Relaxed point defects in MgCdGe2As4 (I-4)

Each is one defect in a periodic cell, named by the atoms that it adds and removes. Nearby atoms may have rearranged, and its site needn't be the most stable one. Unless it was free, the lattice is the bulk crystal's, which may come from another functional.

One interstitial Zn atom (As48Cd12Ge24Mg12Zn, charge +1, atomic moments summing to 0.6 μB), relaxed in r2SCAN+rVV10:
97
Lattice="-8.9241 -8.9241 -5.571 -8.9241 8.9241 5.571 -5.9494 5.9494 -11.1421" pbc="T T T"
As -13.218 -1.508 -15.36
Cd -14.865 0.007 -13.949
As -13.336 -4.289 -12.498
As -19.272 1.605 -12.546
As -13.359 1.645 -12.53
Mg -11.911 -0.002 -11.156
Ge -20.722 2.957 -11.162
Ge -14.871 2.971 -11.163
Ge -9.01 2.991 -11.154
Ge -14.875 -2.969 -11.147
Mg -17.828 -0.016 -11.128
As -10.244 -4.479 -9.789
As -13.544 -1.467 -9.785
As -16.191 1.471 -9.783
As -10.284 1.458 -9.769
As -19.461 4.496 -9.775
As -13.545 4.476 -9.791
As -7.609 4.492 -9.78
As -16.177 7.403 -9.804
As -10.271 7.439 -9.804
Cd -11.894 -2.976 -8.379
Ge -14.861 0.006 -8.373
Ge -8.927 0 -8.375
Cd -17.826 2.971 -8.364
Cd -11.911 2.988 -8.352
Ge -20.818 5.949 -8.376
Ge -14.86 5.945 -8.374
Cd -17.899 8.838 -8.449
Cd -11.907 8.931 -8.38
Ge -8.965 6.01 -8.333
Cd -5.942 2.97 -8.219
As -10.397 -7.274 -6.973
As -16.333 -1.323 -6.972
As -10.385 -1.336 -6.967
As -13.407 1.331 -6.955
As -16.33 4.627 -6.96
As -13.388 7.274 -6.971
As -7.441 7.296 -6.952
As -16.386 10.594 -7.024
As -7.481 1.31 -6.929
As -10.395 4.628 -6.944
As -19.369 7.276 -6.946
Ge -11.899 -5.943 -5.592
Mg -14.855 -2.968 -5.622
Mg -8.924 -2.983 -5.601
Ge -17.827 0.014 -5.606
Ge -11.898 -0.007 -5.598
Ge -5.947 -0.015 -5.579
Mg -20.803 2.962 -5.574
Mg -14.869 2.979 -5.596
Mg -8.939 2.982 -5.571
Ge -17.844 5.946 -5.594
Ge -11.909 5.935 -5.572
Mg -14.88 8.88 -5.62
Zn -14.861 11.902 -5.461
As -10.561 -4.445 -4.228
As -13.223 -1.524 -4.22
As -7.293 -1.515 -4.228
As -16.52 1.525 -4.225
As -10.586 1.503 -4.219
As -4.621 1.505 -4.231
As -13.245 4.436 -4.209
As -7.266 4.43 -4.221
As -10.556 7.423 -4.218
As -16.525 7.465 -4.224
As -13.201 10.382 -4.215
Cd -14.803 0.09 -2.873
Ge -11.879 -2.982 -2.807
Ge -5.965 -2.966 -2.804
Cd -8.933 -0.004 -2.815
Cd -2.977 0.01 -2.814
Ge -17.846 2.98 -2.803
Ge -11.898 2.981 -2.806
Ge -5.938 2.967 -2.807
Cd -8.902 5.934 -2.804
Cd -14.882 5.951 -2.81
Ge -11.85 8.869 -2.761
As -10.426 -1.651 -1.395
As -4.51 -1.613 -1.409
As -7.414 1.637 -1.409
As -13.34 1.655 -1.366
As -16.381 4.306 -1.397
As -10.427 4.306 -1.402
As -4.473 4.3 -1.404
As -13.374 7.576 -1.382
As -10.415 10.258 -1.386
Ge -8.924 2.964 -0.052
Mg -17.831 0.043 -0.049
Mg -11.877 -0.006 -0.025
Mg -5.968 0.01 -0.007
Ge -14.873 2.981 -0.024
Mg -11.905 5.931 -0.034
As -7.575 4.465 1.293
As -10.276 7.446 1.3
As -13.551 4.492 1.359
Ge -8.922 5.955 2.629
As -7.399 7.257 4.112

One interstitial B atom (As24BCd6Ge12Mg6, charge +3), loosely relaxed in r2SCAN+rVV10:
49
Lattice="2.9747 -8.9241 -5.571 2.9747 8.9241 -5.571 8.9241 -2.9747 5.571" pbc="T T T"
Mg 5.988 -0.014 -11.11
Cd 5.974 -2.932 -8.29
Cd 5.998 2.923 -8.318
As 4.464 -4.624 -6.954
As 7.46 -1.26 -6.919
As 4.449 1.391 -6.848
Ge 5.927 -5.962 -5.581
Mg 2.994 -2.982 -5.598
Mg 8.942 2.899 -5.602
Mg 8.93 -2.819 -5.511
Ge 11.888 -0.01 -5.527
Ge 5.993 0.052 -5.516
Mg 3.171 3.013 -5.365
As 7.269 -4.392 -4.311
As 4.638 -1.52 -4.258
As 4.641 -7.464 -4.197
As 13.265 -4.339 -4.071
As 10.542 -1.401 -4.065
As 7.341 1.522 -4.092
As 4.706 4.587 -4.145
Ge 5.961 -8.939 -2.813
Ge 5.908 -3.032 -2.839
Cd 3.074 0.01 -2.85
Ge 5.997 3.054 -2.779
Cd 8.721 -5.81 -2.714
Ge 11.905 -2.871 -2.72
Cd 8.862 -0.024 -2.574
As 7.468 -7.643 -1.412
As 4.504 -4.336 -1.362
As 10.47 -4.345 -1.427
As 1.485 -1.616 -1.408
As 4.468 1.721 -1.438
As 7.369 4.479 -1.367
As 10.373 -10.336 -1.28
As 7.315 -1.749 -1.337
As 10.377 1.763 -1.133
Ge 8.822 -3.173 -0.075
Mg 5.853 0.036 -0.069
Ge 3.051 -2.923 -0.048
B 9.537 0.281 0.069
Ge 8.863 3.304 0.06
As 7.984 1.196 1.018
As 10.051 -1.41 1.215
As 10.353 -7.495 1.348
As 7.569 -4.606 1.44
As 4.343 -1.434 1.355
Ge 9.094 -6.019 2.723
Cd 5.976 -2.947 2.718
Ge 8.882 -0.07 2.969

One interstitial B atom (As24BCd6Ge12Mg6, charge +1), loosely relaxed in r2SCAN+rVV10:
49
Lattice="2.9747 -8.9241 -5.571 2.9747 8.9241 -5.571 8.9241 -2.9747 5.571" pbc="T T T"
Cd 6.003 -2.943 -8.446
Cd 5.977 2.927 -8.237
As 4.485 -4.551 -7.013
As 7.421 -1.285 -6.981
As 4.418 1.327 -6.887
Ge 5.926 -5.93 -5.64
Mg 3.019 -2.973 -5.58
Mg 8.929 -2.916 -5.633
Ge 5.922 -0.022 -5.557
Mg 2.971 3.01 -5.552
Ge 11.927 0.043 -5.331
As 4.384 -7.363 -4.418
As 7.273 -4.434 -4.248
As 13.257 -4.389 -4.237
As 4.614 -1.516 -4.163
As 7.303 1.48 -4.224
As 4.669 4.424 -4.21
As 10.546 -1.521 -4.124
Ge 5.695 -8.801 -2.958
Cd 9.064 5.585 -2.91
Cd 8.962 -5.863 -2.838
Ge 5.949 -3.007 -2.792
Ge 11.926 -2.988 -2.77
Ge 5.963 2.931 -2.799
Ge 11.967 2.935 -2.756
Cd 2.956 -0.037 -2.748
Cd 8.884 0.003 -2.737
B 8.486 -9.23 -2.36
As 10.231 -10.065 -1.607
As 7.452 -7.701 -1.499
As 10.467 -4.308 -1.358
As 7.399 -1.673 -1.358
As 4.479 1.61 -1.36
As 10.432 1.646 -1.381
As 7.406 4.299 -1.383
As 4.481 -4.273 -1.327
As 1.458 -1.645 -1.309
Mg 5.952 -5.984 -0.053
Ge 8.962 -2.958 -0.028
Mg 5.998 0.006 0.021
Ge 8.962 3.022 -0.034
Ge 3.031 -2.891 0.091
As 7.744 -4.642 1.227
As 7.627 1.538 1.314
As 10.278 -1.475 1.386
As 10.388 -7.405 1.475
As 4.548 -1.332 1.74
Ge 8.991 0.097 2.685
Mg 8.747 -2.939 5.357

One interstitial B atom (As24BCd6Ge12Mg6, charge -1), loosely relaxed in r2SCAN+rVV10:
49
Lattice="2.9747 -8.9241 -5.571 2.9747 8.9241 -5.571 8.9241 -2.9747 5.571" pbc="T T T"
Cd 5.834 -1.903 -8.638
As 4.58 -4.722 -7.242
As 4.427 1.308 -7.057
As 7.538 -1.114 -6.894
Mg 3.113 -3.023 -5.812
Mg 8.999 -2.98 -5.741
Mg 2.992 -8.9 -5.55
Ge 6.017 -5.973 -5.642
Mg 8.915 2.935 -5.57
Ge 5.901 0.091 -5.545
Ge 5.784 5.866 -5.454
As 12.654 -4.15 -4.802
As 7.292 -4.388 -4.27
As 4.577 -1.531 -4.265
As 4.614 -7.374 -4.224
As 10.433 -1.383 -4.189
As 7.146 1.644 -4.168
As 4.32 4.101 -4.226
B 2.574 4.788 -3.405
Cd 9.049 -5.916 -2.982
Ge 11.796 -2.949 -2.859
Ge 6.014 -8.779 -2.805
Cd 2.948 -5.882 -2.806
Ge 5.88 -3.008 -2.803
Cd 2.954 -0.047 -2.789
Cd 8.726 0.079 -2.788
Ge 5.863 3.053 -2.626
Cd 8.671 5.805 -2.62
As 10.453 1.612 -1.495
As 7.534 -7.481 -1.437
As 10.428 -4.327 -1.404
As 7.375 -1.704 -1.376
As 10.333 -10.356 -1.329
As 4.42 -4.314 -1.296
As 1.443 -1.662 -1.332
As 4.497 1.51 -1.333
As 7.466 4.047 -1.108
Mg 11.685 -0.225 -0.217
Ge 8.904 -8.904 -0.002
Ge 8.831 -3.093 0
Mg 5.985 -0.078 0.08
Ge 9.991 2.329 0.803
As 10.335 -7.36 1.241
As 7.756 1.421 1.308
As 10.17 -1.607 1.358
As 4.231 -1.501 1.427
As 7.5 -4.513 1.453
Ge 8.971 -5.974 2.747
Ge 8.799 -0.177 2.787

One interstitial B atom (As24BCd6Ge12Mg6, atomic moments summing to 0.5 μB), loosely relaxed in r2SCAN+rVV10:
49
Lattice="2.9747 -8.9241 -5.571 2.9747 8.9241 -5.571 8.9241 -2.9747 5.571" pbc="T T T"
Cd 5.815 -1.843 -8.64
As 4.568 -4.732 -7.238
As 4.457 1.277 -7.046
As 7.552 -1.184 -6.899
Mg 3.099 -3.022 -5.801
Mg 9.027 -3.034 -5.724
Mg 2.998 -8.859 -5.599
Ge 6.017 -5.973 -5.629
Mg 8.909 2.946 -5.567
Ge 5.919 0.041 -5.543
Ge 5.794 5.94 -5.492
As 12.73 -4.169 -4.731
As 7.273 -4.387 -4.26
As 4.572 -1.545 -4.255
As 4.595 -7.363 -4.22
As 10.428 -1.387 -4.199
As 7.149 1.626 -4.183
As 4.385 4.227 -4.176
B 2.529 4.741 -3.43
Cd 9.023 -5.912 -2.97
Ge 5.992 -8.789 -2.811
Cd 2.919 -5.874 -2.807
Ge 5.868 -3.009 -2.786
Ge 11.765 -2.927 -2.829
Cd 2.957 -0.034 -2.811
Cd 8.722 0.076 -2.775
Ge 5.897 3.038 -2.614
Cd 8.665 5.797 -2.628
As 10.516 1.528 -1.492
As 7.506 -7.482 -1.441
As 10.417 -4.333 -1.397
As 7.371 -1.706 -1.374
As 1.425 -1.642 -1.367
As 10.31 -10.339 -1.346
As 4.39 -4.318 -1.288
As 4.489 1.523 -1.342
As 7.505 4.01 -1.115
Mg 11.796 -0.226 -0.142
Ge 8.886 -8.895 -0.011
Ge 8.833 -3.087 -0.002
Mg 5.984 -0.069 0.06
Ge 9.963 2.308 0.751
As 10.315 -7.36 1.238
As 7.746 1.441 1.303
As 7.497 -4.503 1.449
As 10.168 -1.588 1.351
As 4.239 -1.493 1.425
Ge 8.955 -5.974 2.736
Ge 8.78 -0.17 2.769

One interstitial B atom (As24BCd6Ge12Mg6, charge +2, atomic moments summing to 0.5 μB), loosely relaxed in r2SCAN+rVV10:
49
Lattice="2.9747 -8.9241 -5.571 2.9747 8.9241 -5.571 8.9241 -2.9747 5.571" pbc="T T T"
Ge 8.608 0.094 -8.515
Cd 5.954 -2.916 -8.418
Cd 5.95 2.953 -8.278
As 4.472 -4.562 -6.985
As 7.399 -1.293 -6.947
As 4.428 1.357 -6.886
Ge 5.952 -5.907 -5.626
Mg 3.019 -2.949 -5.581
Mg 8.926 -2.894 -5.594
Ge 5.988 5.842 -5.564
Ge 5.924 0.013 -5.545
Mg 2.967 3.016 -5.541
Ge 11.929 0.038 -5.351
As 4.4 -7.351 -4.422
As 7.272 -4.405 -4.224
As 13.248 -4.364 -4.229
As 4.61 -1.488 -4.17
As 7.331 1.501 -4.229
As 10.543 -1.491 -4.116
As 4.651 4.426 -4.144
Cd 8.997 5.553 -2.872
Cd 8.982 -5.812 -2.838
Ge 5.957 -2.953 -2.794
Ge 11.927 -2.949 -2.763
Ge 5.988 2.922 -2.782
Cd 2.99 0.002 -2.749
Cd 8.888 0.024 -2.719
Ge 11.972 2.953 -2.734
B 8.476 -9.406 -2.513
As 10.216 -10.08 -1.607
As 7.543 -7.808 -1.63
As 4.558 -4.337 -1.363
As 10.44 1.669 -1.361
As 10.476 -4.274 -1.349
As 1.536 -1.653 -1.307
As 7.393 -1.639 -1.327
As 4.499 1.624 -1.337
As 7.372 4.297 -1.332
Mg 6.048 -6.051 -0.088
Ge 8.965 -2.933 -0.021
Ge 8.965 3.031 -0.015
Mg 5.983 0.024 0.071
As 7.738 -4.605 1.252
As 7.628 1.556 1.343
As 10.362 -7.371 1.444
As 10.278 -1.467 1.402
As 4.358 -1.391 1.614
Ge 8.988 0.101 2.696
Mg 8.779 -2.974 5.353

One interstitial Co atom (As24Cd6CoGe12Mg6, charge +3, atomic moments summing to 3.2 μB), loosely relaxed in r2SCAN+rVV10:
49
Lattice="2.9747 -8.9241 -5.571 2.9747 8.9241 -5.571 8.9241 -2.9747 5.571" pbc="T T T"
Cd 5.942 -3.004 -8.392
Ge 8.725 -0.006 -8.338
Cd 5.918 2.999 -8.332
As 4.469 -4.608 -6.903
As 7.364 -1.361 -6.911
As 4.423 1.357 -6.929
Ge 5.971 -5.979 -5.582
Mg 8.888 -2.966 -5.588
Ge 5.908 0.019 -5.568
Mg 2.995 3.037 -5.574
Mg 2.995 -2.969 -5.546
Mg 2.959 8.804 -5.52
Ge 11.88 -0.012 -5.42
As 7.317 1.508 -4.268
As 4.542 -7.424 -4.24
As 7.269 -4.447 -4.22
As 4.617 -1.494 -4.193
As 10.515 -1.542 -4.163
As 4.669 4.484 -4.211
As 13.159 -4.479 -4.149
Ge 5.977 2.961 -2.857
Co 9.072 -8.951 -2.845
Cd 8.924 -5.832 -2.778
Ge 5.956 -2.966 -2.819
Ge 11.883 -2.963 -2.75
Cd 2.966 0.002 -2.816
Cd 8.891 0.024 -2.792
Cd 8.917 5.879 -2.786
Ge 11.892 3.001 -2.738
As 7.466 -7.708 -1.477
As 4.538 -4.319 -1.404
As 7.431 -1.669 -1.398
As 1.515 -1.626 -1.355
As 10.402 1.641 -1.365
As 4.48 1.659 -1.44
As 7.353 4.314 -1.387
As 10.431 -10.234 -1.341
As 10.452 -4.309 -1.326
Mg 5.934 -0.007 -0.16
Ge 8.904 3.025 -0.058
Mg 6.025 -5.945 -0.05
Ge 3.045 -3.001 -0.032
Ge 8.915 -2.974 -0.009
As 10.287 -1.474 1.319
As 10.247 -7.371 1.408
As 7.606 -4.475 1.38
As 7.57 1.404 1.414
As 4.3 -1.338 1.454
Ge 9.049 -0.021 2.793

One interstitial Co atom (As24Cd6CoGe12Mg6, charge +1, atomic moments summing to 1.8 μB), loosely relaxed in r2SCAN+rVV10:
49
Lattice="2.9747 -8.9241 -5.571 2.9747 8.9241 -5.571 8.9241 -2.9747 5.571" pbc="T T T"
Cd 6.081 -2.983 -8.358
As 7.478 -1.264 -6.96
As 4.468 1.395 -6.959
As 4.439 -4.651 -6.93
Ge 6.062 -5.94 -5.572
Mg 2.998 -2.928 -5.586
Mg 8.951 -2.911 -5.606
Ge 5.95 0.039 -5.593
Mg 3.046 8.871 -5.512
As 7.322 1.533 -4.251
As 4.667 -7.418 -4.226
As 7.351 -4.396 -4.221
As 13.192 -4.435 -4.15
As 4.649 -1.488 -4.22
As 10.57 -1.444 -4.224
As 4.653 4.426 -4.245
Co 12.219 -6.534 -3.246
Ge 5.992 -8.89 -2.819
Cd 3.019 -5.911 -2.818
Cd 9.002 -5.906 -2.825
Ge 5.988 -2.959 -2.822
Ge 11.888 -2.878 -2.786
Cd 2.98 -0.015 -2.811
Cd 8.928 0.045 -2.809
Ge 5.99 2.972 -2.837
As 7.488 -7.571 -1.423
As 4.533 -4.287 -1.4
As 10.465 -4.261 -1.381
As 1.501 -1.649 -1.373
As 7.458 -1.633 -1.408
As 4.506 1.656 -1.434
As 10.48 1.667 -1.422
As 7.405 4.331 -1.399
As 10.445 -10.316 -1.289
Mg 6 -5.944 -0.058
Mg 5.85 -0.101 -0.114
Ge 8.962 3.011 -0.119
Ge 8.954 -8.894 -0.016
Ge 3.014 -2.985 -0.025
Ge 8.922 -2.969 -0.009
Mg 11.888 0.024 -0.008
As 10.301 -7.391 1.338
As 10.28 -1.476 1.348
As 7.517 1.364 1.266
As 7.603 -4.481 1.351
As 4.317 -1.493 1.391
Ge 8.971 -5.926 2.737
Cd 5.997 -2.974 2.786
Ge 8.931 -0.113 2.816

One interstitial Co atom (As24Cd6CoGe12Mg6, charge -1), loosely relaxed in r2SCAN+rVV10:
49
Lattice="2.9747 -8.9241 -5.571 2.9747 8.9241 -5.571 8.9241 -2.9747 5.571" pbc="T T T"
Mg 5.91 -0.098 -11.05
Cd 6.015 -3.031 -8.295
Ge 8.942 -0.007 -8.336
As 4.454 -4.619 -6.895
As 7.468 -1.32 -6.891
As 4.451 1.428 -6.887
Ge 5.986 -5.961 -5.575
Ge 5.95 0.039 -5.563
Ge 5.952 5.92 -5.569
Mg 8.947 -2.969 -5.532
As 4.639 -7.502 -4.213
As 7.328 -4.47 -4.183
As 4.632 -1.506 -4.213
As 10.608 -1.477 -4.21
As 7.318 1.528 -4.206
As 4.637 4.42 -4.182
As 13.176 -4.519 -4.066
Co 12.122 -6.545 -3.403
Cd 9.059 -5.979 -2.849
Cd 3.012 -5.95 -2.827
Ge 5.978 -2.997 -2.825
Ge 11.941 -2.898 -2.753
Cd 2.964 -0.024 -2.802
Cd 8.955 0.016 -2.806
Ge 5.999 2.982 -2.779
As 7.479 -7.58 -1.397
As 4.507 -4.306 -1.386
As 10.445 -4.265 -1.403
As 1.468 -1.65 -1.352
As 7.43 -1.64 -1.416
As 4.485 1.644 -1.416
As 10.471 1.661 -1.432
As 7.455 4.341 -1.357
As 10.518 -10.245 -1.33
Mg 11.927 -5.896 -0.093
Mg 5.797 -0.141 -0.118
Ge 8.895 2.892 -0.069
Ge 8.968 -8.916 -0.021
Mg 5.987 -5.954 -0.032
Ge 8.927 -2.963 -0.017
Mg 11.842 0.055 0.051
As 7.428 1.305 1.18
As 10.325 -7.388 1.315
As 7.604 -4.482 1.352
As 4.297 -1.522 1.416
As 10.261 -1.482 1.376
Ge 8.969 -5.952 2.727
Ge 8.955 0.042 2.738
Cd 6.032 -2.952 2.821

One interstitial Co atom (As24Cd6CoGe12Mg6, charge -3), loosely relaxed in r2SCAN+rVV10:
49
Lattice="2.9747 -8.9241 -5.571 2.9747 8.9241 -5.571 8.9241 -2.9747 5.571" pbc="T T T"
Ge 8.997 -0.15 -8.388
As 7.352 -1.461 -7.131
As 4.526 1.43 -6.814
As 4.258 -4.858 -6.703
Ge 5.984 -6.104 -5.565
Ge 6.172 0.022 -5.584
Mg 3.089 3.142 -5.599
Mg 8.848 -2.772 -5.452
Ge 11.878 -0.095 -5.506
Mg 2.946 8.326 -5.519
As 4.64 -7.709 -4.287
As 4.704 -1.458 -4.302
As 7.283 -4.513 -4.236
As 4.735 4.56 -4.191
As 7.496 1.513 -4.041
As 10.387 -1.191 -3.919
As 13.022 -4.381 -3.806
Cd 2.27 5.127 -3.269
Cd 3.002 0.292 -3.207
Cd 3.011 -6.086 -2.96
Ge 5.881 -3.079 -2.85
Cd 9.052 -5.933 -2.831
Ge 6.069 3.082 -2.81
Cd 8.902 5.85 -2.827
Ge 11.787 -2.734 -2.62
Cd 9.147 0.443 -2.122
As 1.723 -1.524 -1.695
As 7.377 -1.66 -1.633
As 4.53 1.664 -1.52
As 7.507 -7.679 -1.442
As 4.452 -4.435 -1.429
As 10.34 -4.165 -1.298
As 7.341 4.439 -1.249
As 10.303 -10.658 -1.047
As 11.148 2.552 -0.647
Mg 11.965 -5.786 -0.151
Mg 6.017 -0.015 -0.171
Mg 6.029 -6.004 -0.054
Ge 3.051 -2.921 -0.149
Ge 8.724 -2.882 -0.023
Ge 8.794 3.152 0.207
Co 9.599 1.047 0.307
As 10.437 -7.453 1.151
As 10.009 -1.143 1.196
As 4.446 -1.49 1.257
As 7.624 -4.527 1.352
As 7.562 1.167 1.522
Ge 9.09 -6.032 2.653
Ge 8.682 -0.302 3.112

One interstitial Co atom (As24Cd6CoGe12Mg6, charge -2, atomic moments summing to 0.9 μB), loosely relaxed in r2SCAN+rVV10:
49
Lattice="2.9747 -8.9241 -5.571 2.9747 8.9241 -5.571 8.9241 -2.9747 5.571" pbc="T T T"
Cd 5.976 -3.036 -8.479
Ge 8.757 0.126 -8.365
As 4.491 -4.636 -7.002
As 7.356 -1.337 -6.998
As 4.459 1.312 -7.009
Mg 8.946 -2.916 -5.718
Mg 3.049 3.038 -5.707
Ge 5.95 -5.965 -5.61
Ge 5.864 -0.067 -5.589
Mg 8.74 3.099 -5.551
As 4.48 -7.412 -4.346
As 13.222 -4.463 -4.264
As 7.311 -4.405 -4.305
As 10.591 -1.511 -4.269
As 4.692 4.42 -4.293
As 4.578 -1.583 -4.177
As 7.221 1.448 -4.226
Ge 11.912 -3 -2.854
Cd 3.038 -5.929 -2.754
Cd 8.818 -5.888 -2.79
Ge 5.961 -3.041 -2.794
Cd 8.932 -0.034 -2.842
Ge 5.867 2.898 -2.816
Cd 9.049 5.665 -2.794
Cd 2.91 -0.153 -2.701
Co 9.039 -8.506 -2.235
As 10.483 -10.251 -1.601
As 10.45 -4.336 -1.427
As 4.398 -4.198 -1.354
As 7.409 -1.635 -1.391
As 10.372 1.64 -1.411
As 7.365 4.209 -1.393
As 7.155 -7.43 -1.335
As 1.343 -1.698 -1.293
As 4.461 1.542 -1.34
Ge 8.967 -2.972 -0.073
Ge 8.867 -8.776 0.016
Mg 11.871 -6.031 -0.034
Mg 5.952 -0.054 0.098
Ge 8.832 2.89 0.057
Ge 3.109 -2.675 0.186
As 7.656 -4.571 1.197
As 10.486 -1.568 1.212
As 10.26 -7.42 1.456
As 7.627 1.283 1.547
As 4.733 -1.102 2.063
Ge 9.179 -0.179 2.68
Ge 8.896 -5.937 2.768
Mg 8.797 -2.93 5.454

One interstitial Co atom (As24Cd6CoGe12Mg6, atomic moments summing to 1.1 μB), loosely relaxed in r2SCAN+rVV10:
49
Lattice="2.9747 -8.9241 -5.571 2.9747 8.9241 -5.571 8.9241 -2.9747 5.571" pbc="T T T"
Mg 5.962 -0.086 -11.054
Cd 6.057 -2.947 -8.334
As 4.484 -4.606 -6.935
As 7.496 -1.282 -6.907
As 4.47 1.416 -6.931
Ge 6.018 -5.962 -5.582
Mg 8.967 -2.945 -5.568
Ge 5.959 0.05 -5.58
Mg 2.964 3.017 -5.548
As 4.655 -7.466 -4.218
As 7.34 -4.438 -4.219
As 4.645 -1.487 -4.228
As 10.597 -1.452 -4.219
As 7.321 1.555 -4.235
As 4.65 4.451 -4.211
As 13.164 -4.473 -4.118
Co 12.195 -6.576 -3.351
Cd 9.035 -5.941 -2.851
Ge 5.988 -8.905 -2.791
Cd 3.017 -5.921 -2.836
Ge 5.987 -2.975 -2.841
Ge 11.915 -2.881 -2.769
Cd 2.978 0 -2.822
Cd 8.937 0.041 -2.825
Ge 6.007 3.009 -2.806
As 7.491 -7.563 -1.416
As 4.526 -4.29 -1.406
As 10.446 -4.246 -1.392
As 1.493 -1.632 -1.371
As 7.442 -1.628 -1.426
As 4.505 1.665 -1.438
As 10.498 1.651 -1.447
As 7.461 4.343 -1.372
As 10.485 -10.279 -1.294
Mg 6.004 -5.935 -0.052
Mg 11.936 -5.885 -0.081
Mg 5.82 -0.117 -0.13
Ge 8.931 2.898 -0.101
Ge 8.964 -8.894 -0.02
Ge 3.003 -2.983 -0.025
Ge 8.92 -2.947 -0.016
As 7.474 1.324 1.201
As 10.32 -7.37 1.314
As 7.606 -4.465 1.351
As 4.311 -1.498 1.394
As 10.264 -1.453 1.363
Ge 8.979 -5.924 2.726
Cd 6.014 -2.946 2.805
Ge 8.944 -0.027 2.812

One interstitial Co atom (As24Cd6CoGe12Mg6, charge +2, atomic moments summing to 2.6 μB), relaxed in r2SCAN+rVV10:
49
Lattice="2.9747 -8.9241 -5.571 2.9747 8.9241 -5.571 8.9241 -2.9747 5.571" pbc="T T T"
Cd 5.937 -2.975 -8.402
Ge 8.745 -0.013 -8.365
Cd 5.912 2.98 -8.331
As 4.497 -4.596 -6.897
As 7.385 -1.359 -6.914
As 4.423 1.339 -6.915
Ge 5.985 -5.976 -5.578
Mg 8.901 -2.958 -5.568
Ge 5.923 0.009 -5.561
Mg 2.985 3.021 -5.566
Mg 2.994 -3.007 -5.516
Ge 11.874 -0.026 -5.403
As 7.313 1.519 -4.256
As 4.542 -7.423 -4.246
As 7.303 -4.47 -4.204
As 13.171 -4.451 -4.175
As 4.635 -1.519 -4.19
As 4.654 4.493 -4.223
As 10.515 -1.541 -4.123
Co 8.98 -8.945 -3.003
Ge 5.968 2.987 -2.859
Ge 5.978 -2.989 -2.817
Cd 2.993 -0.021 -2.802
Cd 8.886 0.036 -2.77
Cd 8.9 5.908 -2.811
Cd 8.944 -5.862 -2.739
Ge 11.882 -2.983 -2.735
Ge 11.874 2.996 -2.728
As 10.386 -10.182 -1.384
As 7.468 -7.725 -1.449
As 4.529 -4.325 -1.411
As 7.446 -1.691 -1.387
As 1.492 -1.621 -1.356
As 4.497 1.666 -1.439
As 7.358 4.331 -1.39
As 10.468 -4.323 -1.291
As 10.392 1.652 -1.338
Mg 5.97 0.01 -0.182
Mg 6.025 -5.957 -0.064
Ge 3.025 -3.002 -0.063
Ge 8.934 -2.981 0.02
Ge 8.88 3.03 -0.044
Mg 11.841 5.899 -0.017
As 10.225 -7.382 1.432
As 7.592 -4.48 1.382
As 10.3 -1.481 1.361
As 4.272 -1.354 1.381
As 7.615 1.414 1.436
Ge 9.063 -0.004 2.81
